Relaxed structures: Pnnm Bi2O2S(021) on P63mc MgTe(10-10)

2 cells of Bi2O2S(021) on 3 of MgTe(10-10), with [100] along [0001]; the film is strained by −3.6% and −3.9% in the plane and +4.9% along its normal. The learned potential PET-MAD placed the film on the substrate, for up to three pairs of terminations. DFT then relaxed up to 6 Å on each side of the interface, with the rest of the substrate held and the rest of the film rigid, and the same atoms of each slab alone.

The strained slab of Pnnm Bi2O2S(021) alone (56 Bi, 56 O and 28 S atoms), relaxed in r2SCAN+rVV10:
140
Lattice="0 7.4361 0 -13.6631 0 0 0 0 38.4" pbc="T T F"
Bi -8.704 1.766 7.613
Bi -8.704 5.484 7.613
O -7.368 3.653 8.057
O -7.368 7.371 8.057
O -0.601 3.494 8.243
O -0.601 7.212 8.243
S -10.62 3.65 8.284
S -10.62 7.368 8.284
Bi -13.245 1.521 8.97
Bi -13.245 5.239 8.97
Bi -2.715 3.512 9.336
Bi -2.715 7.23 9.336
O -8.342 1.793 9.745
O -8.342 5.511 9.745
S -4.844 1.715 10.045
O -1.563 1.657 9.957
S -4.844 5.433 10.045
O -1.563 5.375 9.956
Bi -7.071 3.661 10.16
Bi -7.071 7.379 10.159
Bi -10.33 1.859 10.985
Bi -10.33 5.577 10.985
S -12.773 3.661 11.416
S -12.773 7.379 11.416
O -2.53 3.514 11.53
O -2.53 7.233 11.53
O -9.218 3.7 11.639
O -9.218 7.418 11.639
Bi -1.458 1.629 12.253
Bi -1.458 5.347 12.253
Bi -4.706 3.47 12.713
Bi -4.706 7.189 12.713
O -3.453 1.627 13.331
O -10.311 1.859 13.255
O -3.453 5.345 13.331
O -10.311 5.577 13.255
S -6.828 1.708 13.409
S -6.828 5.427 13.409
Bi -9.155 0.065 13.893
Bi -9.155 3.783 13.893
Bi -12.376 1.923 14.348
Bi -12.376 5.641 14.348
O -4.464 3.445 14.936
O -4.464 7.163 14.936
O -11.239 0.015 15.003
S -1.022 3.582 14.97
O -11.239 3.734 15.003
S -1.022 7.3 14.97
Bi -3.333 1.55 15.592
Bi -3.333 5.268 15.592
Bi -6.554 3.403 16.049
Bi -6.554 7.122 16.049
O -12.291 1.875 16.623
O -12.291 5.593 16.623
O -5.413 1.586 16.7
S -8.85 1.725 16.66
O -5.413 5.304 16.7
S -8.85 5.443 16.66
Bi -11.155 0.065 17.276
Bi -11.155 3.783 17.276
Bi -0.713 1.923 17.731
Bi -0.713 5.641 17.731
O -6.465 3.445 18.319
O -6.465 7.163 18.319
O -13.239 0.015 18.386
S -3.022 3.582 18.353
O -13.239 3.734 18.386
S -3.022 7.3 18.353
Bi -5.333 1.55 18.975
Bi -5.333 5.268 18.975
Bi -8.555 3.403 19.432
Bi -8.555 7.122 19.432
S -10.85 1.725 20.043
O -0.629 1.875 20.006
S -10.85 5.443 20.043
O -0.629 5.593 20.006
O -7.414 1.586 20.083
O -7.414 5.304 20.083
Bi -13.156 0.065 20.659
Bi -13.156 3.783 20.659
Bi -2.714 1.923 21.114
Bi -2.714 5.641 21.114
O -8.465 3.445 21.702
S -5.023 3.582 21.736
O -8.465 7.163 21.702
S -5.023 7.3 21.736
O -1.577 0.015 21.769
O -1.577 3.734 21.769
Bi -7.333 1.55 22.358
Bi -7.333 5.268 22.358
Bi -10.555 3.403 22.815
Bi -10.555 7.122 22.815
S -12.851 1.725 23.426
O -2.629 1.875 23.389
S -12.851 5.443 23.426
O -2.629 5.593 23.389
O -9.414 1.586 23.465
O -9.414 5.304 23.465
Bi -1.493 0.065 24.042
Bi -1.493 3.783 24.042
Bi -4.714 1.923 24.497
Bi -4.714 5.641 24.497
O -10.465 3.445 25.085
S -7.023 3.582 25.119
O -10.465 7.163 25.085
S -7.023 7.3 25.119
O -3.577 0.015 25.152
O -3.577 3.734 25.152
Bi -9.216 1.581 25.724
Bi -9.216 5.299 25.724
Bi -12.468 3.466 26.178
Bi -12.468 7.184 26.178
O -4.643 1.845 26.767
O -4.643 5.563 26.767
O -11.365 1.632 26.885
S -1.101 1.77 26.939
O -11.365 5.35 26.885
S -1.101 5.488 26.939
Bi -3.529 0.008 27.426
Bi -3.529 3.726 27.426
Bi -6.793 1.803 28.177
Bi -6.793 5.521 28.177
S -9.041 3.558 28.333
S -9.041 7.277 28.333
O -12.33 3.497 28.473
O -12.33 7.215 28.473
O -5.532 3.651 28.621
O -5.532 7.369 28.621
Bi -11.158 1.636 29.087
Bi -11.158 5.354 29.087
Bi -0.65 3.394 29.459
Bi -0.65 7.112 29.459
S -3.248 1.777 30.089
S -3.248 5.495 30.089
O -13.294 1.62 30.169
O -13.294 5.338 30.169
O -6.507 1.791 30.304
O -6.507 5.509 30.304
Bi -5.196 3.638 30.759
Bi -5.196 7.356 30.759
